Relaxed structures: Fm-3m Au(110) on R-3m SrCN2(01-12)

2 cells of Au(110) on 1 of SrCN2(01-12), with [001] along [2-1-10]; the film is strained by −3.9% and −4.8% in the plane and +7.4% along its normal. The learned potential PET-MAD placed the film on the substrate, for up to three pairs of terminations. DFT then relaxed up to 6 Å on each side of the interface, with the rest of the substrate held and the rest of the film rigid, and the same atoms of each slab alone.

The interface (Au16C6N12Sr6), relaxed in r2SCAN+rVV10:
40
Lattice="3.9522 0 0 0 5.533 0 0 0 43.2" pbc="T T F"
N 0.002 2.302 6.867
C 0.003 1.136 7.22
Sr 1.979 3.843 7.264
N 0.003 5.491 7.604
N 1.975 3.756 9.828
C 1.975 2.625 10.303
Sr 0.001 5.396 10.264
N 1.976 1.496 10.783
N 0 5.188 12.897
Sr 1.976 1.298 13.405
C 0 4.065 13.405
N 0 2.942 13.914
N 1.976 1.066 16.015
Sr 0 2.71 16.523
C 1.976 5.476 16.523
N 1.976 4.354 17.032
N 0.001 2.511 19.152
Sr 1.978 4.191 19.626
C 0.002 1.399 19.681
N 0.002 0.284 20.202
N 1.979 3.929 22.192
C 1.979 2.778 22.601
Sr 0.003 5.526 22.827
N 1.979 1.617 23.017
Au 1.985 1.61 25.338
Au 1.985 4.385 25.514
Au 0.009 0.244 26.904
Au 0.009 2.988 26.894
Au 1.985 1.62 28.455
Au 1.985 4.385 28.535
Au 0.009 0.244 30.05
Au 0.009 2.999 30.046
Au 1.985 1.623 31.622
Au 1.985 4.389 31.622
Au 0.009 0.239 33.182
Au 0.009 3.006 33.182
Au 1.986 1.619 34.816
Au 1.986 4.386 34.816
Au 0.013 0.235 36.278
Au 0.013 3.002 36.278

The strained slab of Fm-3m Au(110) alone (Au16), relaxed in r2SCAN+rVV10:
16
Lattice="3.9522 0 0 0 5.533 0 0 0 24" pbc="T T F"
Au 1.987 1.638 6.606
Au 1.987 4.404 6.606
Au 0.01 0.254 8.062
Au 0.01 3.021 8.062
Au 1.986 1.638 9.677
Au 1.986 4.405 9.677
Au 0.01 0.255 11.215
Au 0.01 3.022 11.215
Au 1.985 1.639 12.796
Au 1.985 4.405 12.796
Au 0.01 0.255 14.355
Au 0.01 3.022 14.355
Au 1.987 1.635 15.99
Au 1.987 4.402 15.99
Au 0.013 0.251 17.451
Au 0.013 3.018 17.451
